Relaxed structures: P3121 Te(10-10) on P4/nmm TmOI(001)

6 cells of Te(10-10) on 10 of TmOI(001), with [1-210] along [120]; the film is strained by −3.5% and −3.6% in the plane and +5.2% along its normal. The learned potential PET-MAD placed the film on the substrate, for up to three pairs of terminations. DFT then relaxed up to 6 Å on each side of the interface, with the rest of the substrate held and the rest of the film rigid, and the same atoms of each slab alone.

The interface (I40O40Te108Tm40), relaxed in r2SCAN+rVV10:
228
Lattice="3.8527 7.7054 0 -15.4109 7.7054 0 0 0 56" pbc="T T F"
I -5.78 3.851 7.223
I -1.927 3.851 7.223
I 1.925 3.851 7.223
I -13.485 7.704 7.223
I -9.633 7.704 7.223
I -5.78 7.704 7.223
I -1.927 7.704 7.223
I 1.925 7.704 7.223
I -9.633 11.557 7.223
I -5.78 11.557 7.223
Tm 0.001 1.924 9.143
Tm -7.705 5.777 9.143
Tm -3.852 5.777 9.143
Tm 0.001 5.777 9.143
Tm -11.557 9.63 9.143
Tm -7.705 9.63 9.143
Tm -3.852 9.63 9.143
Tm 0.001 9.63 9.143
Tm -11.557 13.482 9.143
Tm -7.705 13.482 9.143
O -1.926 1.925 10.259
O -7.704 3.851 10.259
O -3.851 3.851 10.259
O 0.001 3.851 10.259
O -9.631 5.777 10.259
O -5.778 5.777 10.259
O -1.926 5.777 10.259
O 1.927 5.777 10.259
O -15.41 7.704 10.259
O -11.557 7.704 10.259
O -7.704 7.704 10.259
O -3.851 7.704 10.259
O 0.001 7.704 10.259
O -13.484 9.63 10.259
O -9.631 9.63 10.259
O -5.778 9.63 10.259
O -1.926 9.63 10.259
O -11.557 11.557 10.259
O -7.704 11.557 10.259
O -9.631 13.483 10.259
Tm -5.779 3.853 11.371
Tm -1.926 3.853 11.371
Tm 1.926 3.853 11.371
Tm -13.485 7.705 11.371
Tm -9.632 7.705 11.371
Tm -5.779 7.705 11.371
Tm -1.926 7.705 11.371
Tm 1.926 7.705 11.371
Tm -9.632 11.558 11.371
Tm -5.779 11.558 11.371
I -3.853 1.926 13.263
I 0 1.926 13.263
I -11.558 5.779 13.263
I -7.705 5.779 13.263
I -3.853 5.779 13.263
I 0 5.779 13.263
I -11.558 9.632 13.263
I -7.705 9.632 13.263
I -3.853 9.632 13.263
I -11.558 13.485 13.263
I -5.779 3.853 16.5
I -1.926 3.853 16.5
I 1.926 3.853 16.5
I -13.485 7.705 16.5
I -9.632 7.705 16.5
I -5.779 7.705 16.5
I -1.926 7.705 16.5
I 1.926 7.705 16.5
I -9.632 11.558 16.5
I -5.779 11.558 16.5
Tm -0.004 1.926 18.398
Tm -11.557 5.782 18.398
Tm -7.703 5.779 18.396
Tm -3.852 5.776 18.397
Tm 0.003 5.78 18.399
Tm -11.56 9.635 18.397
Tm -7.71 9.633 18.396
Tm -3.854 9.631 18.398
Tm -0.001 9.63 18.399
Tm -11.558 13.485 18.397
O -1.931 1.925 19.461
O -3.853 3.85 19.46
O -7.705 3.854 19.454
O -0.001 3.853 19.456
O -9.626 5.78 19.453
O -5.777 5.777 19.458
O -1.923 5.777 19.453
O 1.93 5.78 19.461
O -11.558 7.71 19.453
O -7.706 7.706 19.459
O -3.854 7.702 19.45
O 0.001 7.705 19.461
O 3.85 7.704 19.456
O -13.489 9.633 19.451
O -9.635 9.635 19.459
O -5.786 9.631 19.451
O -1.928 9.63 19.458
O -11.559 11.561 19.458
O -7.707 11.559 19.457
O -9.631 13.486 19.456
Tm -5.779 3.852 20.516
Tm -1.926 3.853 20.517
Tm 1.925 3.853 20.515
Tm -13.488 7.708 20.512
Tm -9.631 7.707 20.512
Tm -5.779 7.705 20.511
Tm -1.927 7.701 20.513
Tm 1.928 7.706 20.52
Tm -9.633 11.562 20.516
Tm -5.78 11.558 20.509
I -0.047 1.91 22.407
I -11.492 5.811 22.381
I -7.652 5.767 22.432
I -3.788 5.768 22.408
I 0.045 5.776 22.41
I -7.761 9.641 22.437
I -3.916 9.61 22.367
I -0.055 9.627 22.444
I -11.626 9.654 22.397
I -11.5 13.485 22.438
Te -0.333 3.961 26.01
Te -5.505 6.506 26.018
Te 1.594 7.795 25.951
Te -10.584 9.03 26.004
Te -8.703 12.869 26.028
Te -3.531 10.389 26.089
Te -2.889 3.264 27.001
Te -0.955 7.119 26.989
Te -13.165 8.351 26.968
Te -6.099 9.672 27.049
Te -11.263 12.195 27.01
Te -8.044 5.816 27.064
Te 3.252 6.992 28.037
Te 1.323 3.117 28.077
Te -3.799 5.741 28.083
Te -8.944 8.305 28.127
Te -1.851 9.581 28.146
Te -7.027 12.145 28.134
Te -1.461 2.166 30.095
Te -6.595 4.743 30.093
Te 0.467 6.016 30.092
Te -11.736 7.31 30.098
Te -4.669 8.594 30.095
Te -9.811 11.166 30.099
Te -2.093 5.319 31.156
Te -7.23 7.888 31.156
Te -0.167 9.172 31.156
Te -12.367 10.456 31.156
Te -5.303 11.74 31.156
Te -10.44 14.309 31.156
Te 0.213 1.367 32.214
Te -4.924 3.935 32.214
Te 2.139 5.22 32.214
Te -10.061 6.504 32.214
Te -2.998 7.788 32.214
Te -8.135 10.357 32.214
Te -0.53 4.146 34.162
Te -5.667 6.715 34.162
Te 1.396 7.999 34.162
Te -10.804 9.283 34.162
Te -3.741 10.568 34.162
Te -8.878 13.136 34.162
Te -3.056 3.393 35.226
Te -8.193 5.961 35.226
Te -1.13 7.245 35.226
Te -13.33 8.53 35.226
Te -6.267 9.814 35.226
Te -11.404 12.382 35.226
Te 1.176 3.293 36.284
Te -3.961 5.862 36.284
Te 3.103 7.146 36.284
Te -9.098 8.43 36.284
Te -2.034 9.714 36.284
Te -7.171 12.283 36.284
Te -1.493 2.22 38.233
Te -6.63 4.789 38.233
Te 0.433 6.073 38.233
Te -11.767 7.357 38.233
Te -4.704 8.641 38.233
Te -9.841 11.21 38.233
Te -2.093 5.319 39.297
Te -7.23 7.888 39.297
Te -0.167 9.172 39.297
Te -12.367 10.456 39.297
Te -5.303 11.74 39.297
Te -10.44 14.309 39.297
Te 0.213 1.367 40.355
Te -4.924 3.935 40.355
Te 2.139 5.22 40.355
Te -10.061 6.504 40.355
Te -2.998 7.788 40.355
Te -8.135 10.357 40.355
Te -0.53 4.146 42.303
Te -5.667 6.715 42.303
Te 1.396 7.999 42.303
Te -10.804 9.283 42.303
Te -3.741 10.568 42.303
Te -8.878 13.136 42.303
Te -3.056 3.393 43.367
Te -8.193 5.961 43.367
Te -1.13 7.245 43.367
Te -13.33 8.53 43.367
Te -6.267 9.814 43.367
Te -11.404 12.382 43.367
Te 1.108 3.29 44.43
Te -4.029 5.859 44.43
Te 3.034 7.143 44.43
Te -9.166 8.427 44.43
Te -2.103 9.712 44.43
Te -7.24 12.28 44.43
Te -1.78 2.293 46.512
Te -6.918 4.861 46.512
Te 0.146 6.145 46.512
Te -12.055 7.43 46.512
Te -4.991 8.714 46.512
Te -10.128 11.282 46.512
Te -2.386 5.414 47.654
Te -7.523 7.982 47.654
Te -0.459 9.267 47.654
Te -12.66 10.551 47.654
Te -5.596 11.835 47.654
Te -10.733 14.404 47.654
Te -0.157 1.442 48.634
Te -5.294 4.01 48.634
Te 1.769 5.295 48.634
Te -10.431 6.579 48.634
Te -3.368 7.863 48.634
Te -8.505 10.431 48.634

The strained slab of P3121 Te(10-10) alone (Te108), relaxed in r2SCAN+rVV10:
108
Lattice="3.8527 7.7054 0 -15.4109 7.7054 0 0 0 35.84" pbc="T T F"
Te -0.316 3.975 6.603
Te -5.453 6.543 6.603
Te 1.61 7.827 6.603
Te -10.59 9.112 6.603
Te -3.527 10.396 6.603
Te -8.664 12.964 6.603
Te -2.867 3.284 7.611
Te -8.004 5.853 7.611
Te -0.94 7.137 7.611
Te -13.141 8.421 7.611
Te -6.077 9.706 7.611
Te -11.214 12.274 7.611
Te 1.345 3.186 8.686
Te -3.792 5.755 8.686
Te 3.271 7.039 8.686
Te -8.929 8.323 8.686
Te -1.866 9.607 8.686
Te -7.003 12.176 8.686
Te -1.488 2.225 10.749
Te -6.625 4.793 10.749
Te 0.438 6.078 10.749
Te -11.762 7.362 10.749
Te -4.699 8.646 10.749
Te -9.835 11.215 10.749
Te -2.126 5.389 11.814
Te -7.263 7.957 11.814
Te -0.2 9.242 11.814
Te -12.4 10.526 11.814
Te -5.337 11.81 11.814
Te -10.474 14.379 11.814
Te 0.18 1.437 12.872
Te -4.957 4.005 12.872
Te 2.106 5.289 12.872
Te -10.094 6.574 12.872
Te -3.031 7.858 12.872
Te -8.168 10.426 12.872
Te -0.563 4.216 14.82
Te -5.7 6.785 14.82
Te 1.363 8.069 14.82
Te -10.837 9.353 14.82
Te -3.774 10.637 14.82
Te -8.911 13.206 14.82
Te -3.089 3.462 15.885
Te -8.226 6.031 15.885
Te -1.163 7.315 15.885
Te -13.363 8.6 15.885
Te -6.3 9.884 15.885
Te -11.437 12.452 15.885
Te 1.143 3.363 16.943
Te -3.994 5.931 16.943
Te 3.069 7.216 16.943
Te -9.131 8.5 16.943
Te -2.068 9.784 16.943
Te -7.205 12.353 16.943
Te -1.526 2.29 18.891
Te -6.663 4.858 18.891
Te 0.4 6.143 18.891
Te -11.8 7.427 18.891
Te -4.737 8.711 18.891
Te -9.874 11.28 18.891
Te -2.126 5.389 19.955
Te -7.263 7.957 19.955
Te -0.2 9.242 19.955
Te -12.4 10.526 19.955
Te -5.337 11.81 19.955
Te -10.474 14.379 19.955
Te 0.18 1.437 21.013
Te -4.957 4.005 21.013
Te 2.106 5.289 21.013
Te -10.094 6.574 21.013
Te -3.031 7.858 21.013
Te -8.168 10.426 21.013
Te -0.563 4.216 22.962
Te -5.7 6.785 22.962
Te 1.363 8.069 22.962
Te -10.837 9.353 22.962
Te -3.774 10.637 22.962
Te -8.911 13.206 22.962
Te -3.089 3.462 24.026
Te -8.226 6.031 24.026
Te -1.163 7.315 24.026
Te -13.363 8.6 24.026
Te -6.3 9.884 24.026
Te -11.437 12.452 24.026
Te 1.075 3.36 25.088
Te -4.062 5.929 25.088
Te 3.001 7.213 25.088
Te -9.199 8.497 25.088
Te -2.136 9.781 25.088
Te -7.273 12.35 25.088
Te -1.814 2.362 27.17
Te -6.951 4.931 27.17
Te 0.113 6.215 27.17
Te -12.088 7.499 27.17
Te -5.024 8.784 27.17
Te -10.161 11.352 27.17
Te -2.419 5.484 28.312
Te -7.556 8.052 28.312
Te -0.493 9.336 28.312
Te -12.693 10.621 28.312
Te -5.63 11.905 28.312
Te -10.767 14.473 28.312
Te -0.191 1.512 29.292
Te -5.328 4.08 29.292
Te 1.736 5.364 29.292
Te -10.464 6.649 29.292
Te -3.401 7.933 29.292
Te -8.538 10.501 29.292
